Relaxed structures from a DFT study of these cases:
- bis(ethylcyclopentadienyl)ruthenium adsorbed on a full inhibitor layer of HCOOH (bound by HCOOH → CHO2* + ½ H2; 5.6 per nm²) on bare TiN(100)
- the reaction [CHO2]* + Ru(EtCp)2 → EtCp* + [CHO2]Ru(EtCp)* (Ru(EtCp)2 = bis(ethylcyclopentadienyl)ruthenium) at a full inhibitor layer of HCOOH (bound by HCOOH → CHO2* + ½ H2; 5.6 per nm²) on bare TiN(100)
- bis(ethylcyclopentadienyl)ruthenium adsorbed on a full inhibitor layer of HCOOH (bound by HCOOH → CHO2* + ½ H2; 5.6 per nm²), less one molecule per cell, on bare TiN(100)

They can include metastable forms and reference structures, such as a clean host or a free molecule. Learned potentials proposed many of the starting structures, and made any amorphous part.

A slab (C24H28N80O20RuTi80), relaxed in r2SCAN+rVV10 with the first 80 atoms held:
233
Lattice="13.3585 0 0 0 13.3585 0 0 0 30" pbc="T T F"
N 0 0 6
N 6.679 0 6
Ti 4.676 0.668 6
Ti 11.355 0.668 6
N 2.672 1.336 6
N 9.351 1.336 6
Ti 0.668 2.004 6
Ti 7.347 2.004 6
N 5.343 2.672 6
N 12.023 2.672 6
Ti 3.34 3.34 6
Ti 10.019 3.34 6
N 1.336 4.008 6
N 8.015 4.008 6
Ti 6.011 4.676 6
Ti 12.691 4.676 6
N 4.008 5.343 6
N 10.687 5.343 6
Ti 2.004 6.011 6
Ti 8.683 6.011 6
N 0 6.679 6
N 6.679 6.679 6
Ti 4.676 7.347 6
Ti 11.355 7.347 6
N 2.672 8.015 6
N 9.351 8.015 6
Ti 0.668 8.683 6
Ti 7.347 8.683 6
N 5.343 9.351 6
N 12.023 9.351 6
Ti 3.34 10.019 6
Ti 10.019 10.019 6
N 1.336 10.687 6
N 8.015 10.687 6
Ti 6.011 11.355 6
Ti 12.691 11.355 6
N 4.008 12.023 6
N 10.687 12.023 6
Ti 2.004 12.691 6
Ti 8.683 12.691 6
Ti 0 0 8.112
Ti 6.679 0 8.112
N 4.676 0.668 8.112
N 11.355 0.668 8.112
Ti 2.672 1.336 8.112
Ti 9.351 1.336 8.112
N 0.668 2.004 8.112
N 7.347 2.004 8.112
Ti 5.343 2.672 8.112
Ti 12.023 2.672 8.112
N 3.34 3.34 8.112
N 10.019 3.34 8.112
Ti 1.336 4.008 8.112
Ti 8.015 4.008 8.112
N 6.011 4.676 8.112
N 12.691 4.676 8.112
Ti 4.008 5.343 8.112
Ti 10.687 5.343 8.112
N 2.004 6.011 8.112
N 8.683 6.011 8.112
Ti 0 6.679 8.112
Ti 6.679 6.679 8.112
N 4.676 7.347 8.112
N 11.355 7.347 8.112
Ti 2.672 8.015 8.112
Ti 9.351 8.015 8.112
N 0.668 8.683 8.112
N 7.347 8.683 8.112
Ti 5.343 9.351 8.112
Ti 12.023 9.351 8.112
N 3.34 10.019 8.112
N 10.019 10.019 8.112
Ti 1.336 10.687 8.112
Ti 8.015 10.687 8.112
N 6.011 11.355 8.112
N 12.691 11.355 8.112
Ti 4.008 12.023 8.112
Ti 10.687 12.023 8.112
N 2.004 12.691 8.112
N 8.683 12.691 8.112
Ti 4.67 0.667 10.219
Ti 11.353 0.665 10.215
N 2.672 1.34 10.249
N 9.351 1.332 10.25
Ti 0.67 2.008 10.215
Ti 7.354 2.006 10.219
Ti 3.351 3.346 10.222
Ti 10.026 3.337 10.222
Ti 6.024 4.673 10.222
Ti 12.695 4.679 10.237
Ti 2.009 6.01 10.225
Ti 8.69 6.014 10.231
Ti 11.36 7.343 10.235
Ti 4.675 7.352 10.227
Ti 0.662 8.687 10.235
Ti 7.348 8.678 10.226
Ti 3.334 10.016 10.23
Ti 10.013 10.019 10.225
Ti 5.999 11.358 10.222
Ti 12.685 11.351 10.234
Ti 1.997 12.693 10.22
Ti 8.672 12.684 10.222
N 6.674 0.003 10.252
N 5.349 2.67 10.251
N 12.026 2.673 10.254
N 1.341 4.009 10.255
N 8.024 4.008 10.255
N 4.017 5.346 10.254
N 10.692 5.341 10.262
N 0.004 6.679 10.263
N 6.681 6.678 10.258
N 2.669 8.016 10.259
N 9.354 8.014 10.26
N 5.342 9.352 10.257
N 12.018 9.35 10.262
N 1.332 10.689 10.26
N 8.006 10.684 10.254
N 3.999 12.023 10.254
N 10.682 12.021 10.254
N 13.355 13.357 10.251
N 11.348 0.66 12.247
N 0.675 2.011 12.246
N 4.646 0.663 12.286
N 7.377 2.01 12.287
N 10.04 3.308 12.29
N 3.38 3.352 12.285
N 6.039 4.65 12.29
N 2.028 5.987 12.286
N 8.678 6.031 12.304
N 11.369 7.321 12.307
N 4.668 7.368 12.298
N 0.654 8.71 12.309
N 7.355 8.662 12.298
N 3.346 10 12.303
N 9.994 10.043 12.285
N 5.984 11.381 12.291
N 1.984 12.724 12.283
N 8.642 12.679 12.286
Ti 6.66 0.005 12.361
Ti 13.348 0 12.356
Ti 9.352 1.321 12.353
Ti 2.669 1.351 12.354
Ti 5.364 2.667 12.359
Ti 12.034 2.668 12.361
Ti 1.352 4.008 12.365
Ti 8.037 4.004 12.366
N 12.701 4.668 12.368
Ti 4.033 5.339 12.362
Ti 10.699 5.333 12.381
Ti 0.006 6.672 12.378
Ti 6.683 6.678 12.37
Ti 2.67 8.017 12.37
Ti 9.353 8.013 12.374
Ti 5.339 9.354 12.37
Ti 12.016 9.359 12.375
Ti 1.326 10.696 12.377
Ti 7.991 10.689 12.363
N 12.679 11.361 12.364
Ti 3.987 12.028 12.367
Ti 10.669 12.023 12.36
O 6.491 0.32 14.388
O 13.201 0.319 14.378
O 9.455 0.982 14.386
O 2.565 1.688 14.382
O 12.186 2.331 14.389
O 5.532 2.361 14.383
O 1.592 3.721 14.39
O 8.358 4.129 14.39
O 10.368 5.152 14.398
O 4.358 5.47 14.389
O 6.363 6.504 14.393
O 0.366 6.798 14.391
O 2.381 7.81 14.395
O 9.646 8.214 14.397
O 11.657 9.229 14.381
O 5.659 9.524 14.393
O 7.664 10.556 14.39
O 1.657 10.897 14.377
O 3.659 11.926 14.39
O 10.428 12.308 14.39
C 6.013 1.342 14.945
C 12.693 1.321 14.942
C 2.145 2.735 14.941
C 5.364 5.978 14.949
C 1.4 7.248 14.949
C 2.635 11.446 14.946
C 9.875 13.295 14.943
C 9.368 4.63 14.953
C 10.63 8.772 14.95
C 6.661 10.042 14.95
H 6.018 1.348 16.044
H 12.694 1.311 16.043
H 2.265 2.788 16.033
H 5.371 5.962 16.049
H 1.448 7.142 16.042
H 10.602 8.88 16.043
H 6.659 10.048 16.05
H 2.584 11.513 16.042
H 9.758 13.239 16.036
H 9.376 4.608 16.052
H 0.118 9.259 16.067
H 11.807 11.327 16.185
H 12.285 7.199 16.651
C 0.141 10.023 16.827
H 12.125 5.466 16.905
C 12.604 11.13 16.886
H 10.728 6.516 17.111
C 11.806 6.442 17.273
H 3.001 9.374 17.336
C 1.094 10.138 17.887
H 1.904 8.184 17.996
C 12.99 11.94 17.996
C 2.25 9.215 18.122
H 9.925 8.544 18.164
H 12.509 12.85 18.32
C 0.772 11.335 18.612
C 12.163 6.636 18.74
Ru 12.449 9.958 18.739
H 13.242 6.514 18.881
C 10.629 8.761 18.953
H 11.693 5.842 19.336
C 11.758 7.957 19.317
C 2.903 9.37 19.489
H 1.296 11.712 19.476
H 3.699 8.637 19.626
H 3.343 10.362 19.607
C 10.563 9.882 19.838
H 9.817 10.661 19.819
H 2.169 9.233 20.284
C 12.382 8.597 20.435
C 11.649 9.779 20.758
H 13.253 8.227 20.954
H 11.873 10.469 21.556

A slab (C24H28N80O20RuTi80), relaxed in r2SCAN+rVV10 with the first 80 atoms held:
233
Lattice="13.3585 0 0 0 13.3585 0 0 0 30" pbc="T T F"
N 0 0 6
N 6.679 0 6
Ti 4.676 0.668 6
Ti 11.355 0.668 6
N 2.672 1.336 6
N 9.351 1.336 6
Ti 0.668 2.004 6
Ti 7.347 2.004 6
N 5.343 2.672 6
N 12.023 2.672 6
Ti 3.34 3.34 6
Ti 10.019 3.34 6
N 1.336 4.008 6
N 8.015 4.008 6
Ti 6.011 4.676 6
Ti 12.691 4.676 6
N 4.008 5.343 6
N 10.687 5.343 6
Ti 2.004 6.011 6
Ti 8.683 6.011 6
N 0 6.679 6
N 6.679 6.679 6
Ti 4.676 7.347 6
Ti 11.355 7.347 6
N 2.672 8.015 6
N 9.351 8.015 6
Ti 0.668 8.683 6
Ti 7.347 8.683 6
N 5.343 9.351 6
N 12.023 9.351 6
Ti 3.34 10.019 6
Ti 10.019 10.019 6
N 1.336 10.687 6
N 8.015 10.687 6
Ti 6.011 11.355 6
Ti 12.691 11.355 6
N 4.008 12.023 6
N 10.687 12.023 6
Ti 2.004 12.691 6
Ti 8.683 12.691 6
Ti 0 0 8.112
Ti 6.679 0 8.112
N 4.676 0.668 8.112
N 11.355 0.668 8.112
Ti 2.672 1.336 8.112
Ti 9.351 1.336 8.112
N 0.668 2.004 8.112
N 7.347 2.004 8.112
Ti 5.343 2.672 8.112
Ti 12.023 2.672 8.112
N 3.34 3.34 8.112
N 10.019 3.34 8.112
Ti 1.336 4.008 8.112
Ti 8.015 4.008 8.112
N 6.011 4.676 8.112
N 12.691 4.676 8.112
Ti 4.008 5.343 8.112
Ti 10.687 5.343 8.112
N 2.004 6.011 8.112
N 8.683 6.011 8.112
Ti 0 6.679 8.112
Ti 6.679 6.679 8.112
N 4.676 7.347 8.112
N 11.355 7.347 8.112
Ti 2.672 8.015 8.112
Ti 9.351 8.015 8.112
N 0.668 8.683 8.112
N 7.347 8.683 8.112
Ti 5.343 9.351 8.112
Ti 12.023 9.351 8.112
N 3.34 10.019 8.112
N 10.019 10.019 8.112
Ti 1.336 10.687 8.112
Ti 8.015 10.687 8.112
N 6.011 11.355 8.112
N 12.691 11.355 8.112
Ti 4.008 12.023 8.112
Ti 10.687 12.023 8.112
N 2.004 12.691 8.112
N 8.683 12.691 8.112
Ti 4.669 0.666 10.219
Ti 11.354 0.665 10.214
N 9.351 1.332 10.247
Ti 0.67 2.007 10.215
Ti 7.352 2.005 10.218
Ti 3.35 3.346 10.223
Ti 10.027 3.337 10.22
Ti 6.022 4.673 10.221
Ti 12.696 4.68 10.237
Ti 2.009 6.011 10.227
Ti 8.689 6.013 10.228
Ti 11.362 7.342 10.233
Ti 4.674 7.352 10.228
Ti 0.663 8.687 10.236
Ti 7.346 8.678 10.224
Ti 3.333 10.015 10.232
Ti 10.015 10.021 10.224
Ti 5.999 11.357 10.222
Ti 12.686 11.351 10.237
Ti 1.997 12.693 10.222
Ti 8.672 12.685 10.221
N 6.673 0.002 10.252
N 13.356 -0.001 10.252
N 2.672 1.34 10.25
N 5.348 2.67 10.252
N 12.027 2.673 10.252
N 1.341 4.01 10.256
N 8.023 4.007 10.252
N 4.016 5.346 10.256
N 10.692 5.341 10.261
N 0.005 6.679 10.264
N 6.68 6.678 10.257
N 2.669 8.016 10.261
N 9.354 8.014 10.253
N 5.341 9.352 10.258
N 12.019 9.351 10.263
N 1.331 10.689 10.262
N 8.007 10.685 10.253
N 3.999 12.022 10.255
N 10.682 12.021 10.255
N 11.349 0.662 12.246
N 0.675 2.011 12.247
N 4.646 0.662 12.288
Ti 9.352 1.324 12.349
N 7.376 2.009 12.284
N 10.04 3.309 12.285
N 3.381 3.351 12.286
N 6.039 4.649 12.29
N 2.027 5.988 12.294
N 8.677 6.028 12.301
N 11.37 7.319 12.299
N 4.667 7.368 12.302
N 0.652 8.71 12.305
N 7.356 8.661 12.294
N 3.345 9.999 12.305
N 9.995 10.044 12.287
N 5.985 11.38 12.292
N 1.984 12.722 12.291
N 8.642 12.68 12.286
Ti 6.66 0.003 12.361
Ti 13.348 0.003 12.358
Ti 2.67 1.35 12.355
Ti 5.363 2.666 12.36
Ti 12.034 2.67 12.356
Ti 1.352 4.008 12.366
Ti 8.035 4.004 12.362
N 12.702 4.669 12.369
Ti 4.033 5.341 12.366
Ti 10.695 5.332 12.378
Ti 0.006 6.671 12.382
Ti 6.683 6.676 12.368
Ti 2.669 8.015 12.376
Ti 9.35 8.012 12.357
Ti 5.342 9.354 12.372
Ti 12.014 9.361 12.378
Ti 1.325 10.698 12.381
Ti 7.994 10.69 12.359
N 12.679 11.362 12.371
Ti 3.986 12.026 12.366
Ti 10.67 12.026 12.365
O 6.497 0.316 14.387
O 13.2 0.334 14.384
O 9.46 1.007 14.377
O 2.569 1.688 14.384
O 12.184 2.346 14.383
O 5.539 2.357 14.385
O 1.594 3.719 14.391
O 8.357 4.102 14.385
O 10.361 5.133 14.401
O 4.37 5.465 14.391
O 6.375 6.496 14.395
O 0.336 6.84 14.399
O 2.35 7.851 14.397
O 9.658 8.163 14.357
O 11.663 9.194 14.391
O 5.684 9.511 14.396
O 7.686 10.547 14.382
O 1.656 10.877 14.404
O 3.67 11.891 14.39
O 10.431 12.333 14.393
C 6.024 1.34 14.946
C 12.694 1.342 14.942
C 2.149 2.735 14.942
C 10.655 8.673 14.938
C 9.886 13.326 14.943
C 9.372 4.584 14.953
C 5.382 5.959 14.953
C 1.339 7.352 14.958
C 6.694 10.017 14.951
C 2.666 11.384 14.955
H 6.035 1.346 16.046
H 12.697 1.343 16.044
H 2.271 2.79 16.035
H 10.621 8.664 16.034
H 6.724 9.988 16.049
H 9.78 13.281 16.038
H 9.395 4.52 16.051
H 5.404 5.916 16.052
H 1.332 7.366 16.058
H 2.675 11.386 16.056
H 9.551 10.847 16.204
H 9.125 7.024 16.345
H 11.436 6.177 16.482
H 12.226 12.245 16.638
H 12.166 9.799 16.788
H 6.718 7.856 17.129
H 0.417 11.635 17.195
H 12.124 7.586 17.298
C 9.537 10.818 17.284
C 11.888 6.527 17.412
C 8.828 7.162 17.374
H 12.829 5.985 17.532
C 12.724 11.743 17.469
C 12.082 10.373 17.712
C 7.538 7.612 17.788
H 7.423 11.394 17.763
C 10.653 10.519 18.133
C 8.406 11.109 18.108
H 12.655 12.375 18.357
C 9.627 6.928 18.54
Ru 9.024 9.055 18.479
H 12.631 9.828 18.486
C 10.986 6.302 18.618
H 10.845 5.222 18.762
C 7.526 7.665 19.216
H 11.48 6.661 19.527
C 10.188 10.61 19.484
C 8.808 10.976 19.472
C 8.813 7.25 19.675
H 6.695 7.968 19.835
H 8.181 11.126 20.339
H 10.794 10.444 20.363
H 9.124 7.17 20.707

A slab (C24H28N80O20RuTi80), relaxed in r2SCAN+rVV10 with the first 80 atoms held:
233
Lattice="13.3585 0 0 0 13.3585 0 0 0 30" pbc="T T F"
N 0 0 6
N 6.679 0 6
Ti 4.676 0.668 6
Ti 11.355 0.668 6
N 2.672 1.336 6
N 9.351 1.336 6
Ti 0.668 2.004 6
Ti 7.347 2.004 6
N 5.343 2.672 6
N 12.023 2.672 6
Ti 3.34 3.34 6
Ti 10.019 3.34 6
N 1.336 4.008 6
N 8.015 4.008 6
Ti 6.011 4.676 6
Ti 12.691 4.676 6
N 4.008 5.343 6
N 10.687 5.343 6
Ti 2.004 6.011 6
Ti 8.683 6.011 6
N 0 6.679 6
N 6.679 6.679 6
Ti 4.676 7.347 6
Ti 11.355 7.347 6
N 2.672 8.015 6
N 9.351 8.015 6
Ti 0.668 8.683 6
Ti 7.347 8.683 6
N 5.343 9.351 6
N 12.023 9.351 6
Ti 3.34 10.019 6
Ti 10.019 10.019 6
N 1.336 10.687 6
N 8.015 10.687 6
Ti 6.011 11.355 6
Ti 12.691 11.355 6
N 4.008 12.023 6
N 10.687 12.023 6
Ti 2.004 12.691 6
Ti 8.683 12.691 6
Ti 0 0 8.112
Ti 6.679 0 8.112
N 4.676 0.668 8.112
N 11.355 0.668 8.112
Ti 2.672 1.336 8.112
Ti 9.351 1.336 8.112
N 0.668 2.004 8.112
N 7.347 2.004 8.112
Ti 5.343 2.672 8.112
Ti 12.023 2.672 8.112
N 3.34 3.34 8.112
N 10.019 3.34 8.112
Ti 1.336 4.008 8.112
Ti 8.015 4.008 8.112
N 6.011 4.676 8.112
N 12.691 4.676 8.112
Ti 4.008 5.343 8.112
Ti 10.687 5.343 8.112
N 2.004 6.011 8.112
N 8.683 6.011 8.112
Ti 0 6.679 8.112
Ti 6.679 6.679 8.112
N 4.676 7.347 8.112
N 11.355 7.347 8.112
Ti 2.672 8.015 8.112
Ti 9.351 8.015 8.112
N 0.668 8.683 8.112
N 7.347 8.683 8.112
Ti 5.343 9.351 8.112
Ti 12.023 9.351 8.112
N 3.34 10.019 8.112
N 10.019 10.019 8.112
Ti 1.336 10.687 8.112
Ti 8.015 10.687 8.112
N 6.011 11.355 8.112
N 12.691 11.355 8.112
Ti 4.008 12.023 8.112
Ti 10.687 12.023 8.112
N 2.004 12.691 8.112
N 8.683 12.691 8.112
Ti 4.669 0.667 10.219
Ti 11.353 0.663 10.216
N 2.672 1.34 10.25
N 9.351 1.332 10.249
Ti 0.67 2.007 10.216
Ti 7.353 2.006 10.218
Ti 3.35 3.346 10.223
Ti 10.026 3.337 10.22
Ti 6.023 4.673 10.222
Ti 12.696 4.68 10.236
Ti 2.009 6.011 10.226
Ti 8.689 6.014 10.228
Ti 11.362 7.343 10.233
Ti 4.674 7.352 10.227
Ti 0.663 8.687 10.236
Ti 7.347 8.679 10.225
Ti 3.334 10.015 10.23
Ti 10.014 10.021 10.225
Ti 6 11.358 10.221
Ti 12.686 11.351 10.238
Ti 1.996 12.693 10.222
Ti 8.672 12.684 10.222
N 6.674 0.002 10.252
N 13.355 -0.001 10.253
N 5.349 2.67 10.252
N 12.026 2.673 10.251
N 1.341 4.009 10.255
N 8.024 4.008 10.254
N 4.016 5.346 10.255
N 10.691 5.341 10.26
N 0.005 6.679 10.264
N 6.68 6.678 10.257
N 2.668 8.016 10.26
N 9.354 8.015 10.256
N 5.342 9.352 10.257
N 12.019 9.351 10.262
N 1.331 10.689 10.262
N 8.007 10.684 10.255
N 3.999 12.022 10.254
N 10.682 12.021 10.256
N 11.348 0.661 12.247
N 0.674 2.011 12.247
N 4.647 0.662 12.288
N 7.376 2.01 12.286
N 10.039 3.309 12.287
N 3.381 3.352 12.287
N 6.039 4.65 12.291
N 2.026 5.988 12.291
N 8.677 6.03 12.299
N 11.37 7.319 12.295
N 4.667 7.369 12.299
N 0.654 8.71 12.303
N 7.356 8.661 12.298
N 3.345 9.999 12.301
N 9.996 10.043 12.29
N 5.985 11.381 12.289
N 1.984 12.722 12.292
N 8.642 12.679 12.286
Ti 6.66 0.004 12.36
Ti 13.346 0.003 12.359
Ti 2.67 1.35 12.355
Ti 9.353 1.323 12.351
Ti 5.364 2.667 12.36
Ti 12.033 2.672 12.354
Ti 1.352 4.007 12.366
Ti 8.037 4.004 12.365
N 12.701 4.67 12.368
Ti 4.032 5.34 12.365
Ti 10.698 5.333 12.377
Ti 0.007 6.67 12.382
Ti 6.683 6.676 12.368
Ti 2.67 8.016 12.375
Ti 9.349 8.014 12.366
Ti 5.34 9.353 12.371
Ti 12.016 9.362 12.377
Ti 1.327 10.699 12.378
Ti 7.992 10.69 12.365
N 12.679 11.361 12.373
Ti 3.987 12.028 12.362
Ti 10.669 12.023 12.367
O 6.494 0.315 14.386
O 13.188 0.339 14.384
O 9.453 0.994 14.381
O 2.566 1.684 14.385
O 5.536 2.357 14.386
O 12.17 2.351 14.378
O 1.59 3.716 14.39
O 8.359 4.134 14.39
O 10.37 5.155 14.397
O 4.36 5.477 14.39
O 6.366 6.509 14.393
O 0.343 6.832 14.401
O 2.358 7.842 14.394
O 9.668 8.153 14.372
O 11.686 9.161 14.381
O 5.659 9.533 14.391
O 7.666 10.557 14.388
O 1.67 10.869 14.402
O 3.679 11.893 14.387
O 10.418 12.314 14.4
C 6.017 1.337 14.945
C 12.67 1.342 14.938
C 2.143 2.731 14.942
C 10.697 8.614 14.939
C 9.865 13.305 14.944
C 9.366 4.639 14.952
C 5.365 5.988 14.95
C 1.355 7.33 14.959
C 6.654 10.061 14.952
C 2.68 11.38 14.953
H 6.022 1.339 16.044
H 12.65 1.337 16.039
H 2.262 2.786 16.034
H 5.368 5.978 16.05
H 10.728 8.545 16.034
H 6.644 10.092 16.05
H 9.735 13.256 16.036
H 9.369 4.626 16.051
H 1.363 7.319 16.057
H 2.688 11.38 16.053
H 0.293 11.349 16.402
H 9.474 10.828 16.479
H 12.809 9.222 16.584
H 8.601 8.321 16.926
H 12.135 12.025 16.946
H 0.284 12.941 17.145
C 13.197 11.946 17.193
C 9.268 10.397 17.451
H 11.961 6.882 17.624
C 12.649 9.015 17.633
C 8.804 9.063 17.686
C 12.193 7.777 18.185
H 10.565 12.767 18.23
C 0.044 11.329 18.571
Ru 10.742 9.339 18.659
C 12.848 9.946 18.702
C 9.395 11.063 18.715
H 8.906 13.128 18.661
H 1.119 11.292 18.791
C 9.766 12.499 18.927
C 8.654 8.893 19.095
H 12.963 11.968 19.343
C 12.11 7.933 19.604
H 8.323 7.996 19.596
C 9.015 10.122 19.727
C 12.511 9.269 19.919
H 11.799 7.179 20.31
H 10.548 0.492 20.429
C 10.201 12.82 20.351
H 11.011 12.158 20.664
H 9.009 10.307 20.79
H 12.559 9.699 20.91
H 9.376 12.694 21.055

A slab (C23H27N80O18RuTi80), relaxed in r2SCAN+rVV10 with the first 80 atoms held:
229
Lattice="13.3585 0 0 0 13.3585 0 0 0 27.5" pbc="T T F"
N 0 0 6
N 6.679 0 6
Ti 4.676 0.668 6
Ti 11.355 0.668 6
N 2.672 1.336 6
N 9.351 1.336 6
Ti 0.668 2.004 6
Ti 7.347 2.004 6
N 5.343 2.672 6
N 12.023 2.672 6
Ti 3.34 3.34 6
Ti 10.019 3.34 6
N 1.336 4.008 6
N 8.015 4.008 6
Ti 6.011 4.676 6
Ti 12.691 4.676 6
N 4.008 5.343 6
N 10.687 5.343 6
Ti 2.004 6.011 6
Ti 8.683 6.011 6
N 0 6.679 6
N 6.679 6.679 6
Ti 4.676 7.347 6
Ti 11.355 7.347 6
N 2.672 8.015 6
N 9.351 8.015 6
Ti 0.668 8.683 6
Ti 7.347 8.683 6
N 5.343 9.351 6
N 12.023 9.351 6
Ti 3.34 10.019 6
Ti 10.019 10.019 6
N 1.336 10.687 6
N 8.015 10.687 6
Ti 6.011 11.355 6
Ti 12.691 11.355 6
N 4.008 12.023 6
N 10.687 12.023 6
Ti 2.004 12.691 6
Ti 8.683 12.691 6
Ti 0 0 8.112
Ti 6.679 0 8.112
N 4.676 0.668 8.112
N 11.355 0.668 8.112
Ti 2.672 1.336 8.112
Ti 9.351 1.336 8.112
N 0.668 2.004 8.112
N 7.347 2.004 8.112
Ti 5.343 2.672 8.112
Ti 12.023 2.672 8.112
N 3.34 3.34 8.112
N 10.019 3.34 8.112
Ti 1.336 4.008 8.112
Ti 8.015 4.008 8.112
N 6.011 4.676 8.112
N 12.691 4.676 8.112
Ti 4.008 5.343 8.112
Ti 10.687 5.343 8.112
N 2.004 6.011 8.112
N 8.683 6.011 8.112
Ti 0 6.679 8.112
Ti 6.679 6.679 8.112
N 4.676 7.347 8.112
N 11.355 7.347 8.112
Ti 2.672 8.015 8.112
Ti 9.351 8.015 8.112
N 0.668 8.683 8.112
N 7.347 8.683 8.112
Ti 5.343 9.351 8.112
Ti 12.023 9.351 8.112
N 3.34 10.019 8.112
N 10.019 10.019 8.112
Ti 1.336 10.687 8.112
Ti 8.015 10.687 8.112
N 6.011 11.355 8.112
N 12.691 11.355 8.112
Ti 4.008 12.023 8.112
Ti 10.687 12.023 8.112
N 2.004 12.691 8.112
N 8.683 12.691 8.112
N 13.356 0 10.234
Ti 4.665 0.669 10.221
Ti 11.332 0.659 10.215
N 2.674 1.339 10.247
N 9.349 1.333 10.244
Ti 0.689 2.021 10.214
Ti 7.358 2.002 10.22
N 12.026 2.673 10.239
Ti 3.35 3.346 10.221
Ti 10.014 3.344 10.221
Ti 6.024 4.672 10.223
Ti 12.697 4.692 10.24
Ti 2.008 6.004 10.23
Ti 8.69 6.015 10.23
Ti 11.36 7.347 10.237
Ti 4.673 7.353 10.227
Ti 0.664 8.684 10.237
Ti 7.349 8.678 10.227
Ti 3.333 10.015 10.231
Ti 10.015 10.025 10.229
Ti 12.683 11.334 10.235
Ti 5.997 11.358 10.224
Ti 2.015 12.686 10.215
Ti 8.673 12.682 10.22
N 6.672 0.002 10.253
N 5.351 2.669 10.252
N 1.341 4.012 10.257
N 8.02 4.009 10.253
N 4.017 5.346 10.256
N 10.692 5.344 10.261
N 0.005 6.682 10.265
N 6.68 6.678 10.257
N 2.668 8.013 10.261
N 9.355 8.016 10.26
N 12.018 9.347 10.265
N 5.342 9.352 10.258
N 1.331 10.687 10.261
N 8.006 10.684 10.256
N 4.004 12.021 10.253
N 10.683 12.02 10.253
Ti 13.351 0.003 12.213
Ti 12.037 2.672 12.241
N 4.648 0.661 12.288
N 11.376 0.676 12.3
Ti 9.356 1.318 12.343
N 0.65 1.994 12.302
N 7.374 2.009 12.288
N 3.38 3.347 12.276
N 10.039 3.309 12.296
N 6.037 4.65 12.29
N 2.027 5.988 12.292
N 8.678 6.03 12.303
N 11.369 7.322 12.307
N 4.666 7.368 12.299
N 0.654 8.71 12.306
N 7.356 8.663 12.299
N 3.342 10 12.306
N 9.997 10.044 12.292
N 5.986 11.38 12.291
N 1.981 12.722 12.292
N 8.646 12.678 12.28
Ti 6.658 0.005 12.36
Ti 2.659 1.347 12.355
Ti 5.364 2.664 12.358
Ti 1.348 3.998 12.371
Ti 8.038 4 12.363
N 12.7 4.664 12.38
Ti 4.031 5.341 12.364
Ti 10.692 5.336 12.375
Ti 0.006 6.665 12.384
Ti 6.684 6.675 12.367
Ti 2.667 8.014 12.374
Ti 9.354 8.018 12.373
Ti 5.341 9.354 12.368
Ti 12.017 9.362 12.384
Ti 1.327 10.698 12.376
Ti 7.994 10.692 12.364
N 12.684 11.37 12.376
Ti 3.983 12.03 12.364
Ti 10.68 12.03 12.364
O 6.483 0.313 14.393
O 9.411 0.97 14.367
O 2.602 1.686 14.383
O 5.531 2.358 14.39
O 1.676 3.742 14.384
O 8.339 4.147 14.4
O 10.351 5.168 14.408
O 4.361 5.471 14.392
O 6.366 6.505 14.393
O 0.344 6.821 14.409
O 2.354 7.844 14.399
O 9.663 8.189 14.398
O 11.675 9.208 14.406
O 5.663 9.526 14.394
O 7.668 10.561 14.393
O 1.649 10.893 14.411
O 3.679 11.879 14.399
O 10.431 12.316 14.391
H 11.125 2.58 14.658
C 6.002 1.334 14.948
C 2.279 2.78 14.923
C 9.834 13.286 14.931
C 9.333 4.673 14.962
C 5.368 5.979 14.95
C 1.354 7.328 14.961
C 10.665 8.703 14.959
C 6.661 10.051 14.951
C 2.679 11.363 14.961
H 12.417 0.27 15.293
C 11.955 2.476 15.347
C 12.597 1.249 15.719
H 5.989 1.33 16.049
H 2.56 2.905 15.976
H 5.377 5.962 16.05
H 9.682 13.224 16.011
H 12.24 4.565 16.081
H 9.322 4.694 16.061
H 1.363 7.321 16.061
H 10.656 8.713 16.059
H 6.653 10.067 16.051
H 2.706 11.321 16.06
C 12.501 3.521 16.152
H 2.004 0.463 16.631
C 0.189 1.53 16.751
C 0.113 2.938 17.018
H 11.592 12.023 17.033
H 8.651 1.57 17.249
C 1.156 0.544 17.324
H 0.681 12.917 17.338
Ru 11.544 2.065 17.464
H 0.707 3.475 17.743
H 9.216 12.34 17.724
C 9.438 1.707 17.978
C 11.271 11.761 18.043
H 11.084 10.686 18.072
H 9.447 3.927 18.288
C 10.021 12.541 18.436
C 9.862 2.959 18.519
C 10.222 0.664 18.568
C 1.668 0.902 18.713
H 2.227 1.84 18.701
H 12.097 11.977 18.724
H 2.335 0.128 19.093
H 0.839 1.02 19.413
C 10.921 2.7 19.441
H 9.653 12.172 19.401
C 11.146 1.29 19.463
H 11.453 3.439 20.021
H 11.863 0.774 20.083
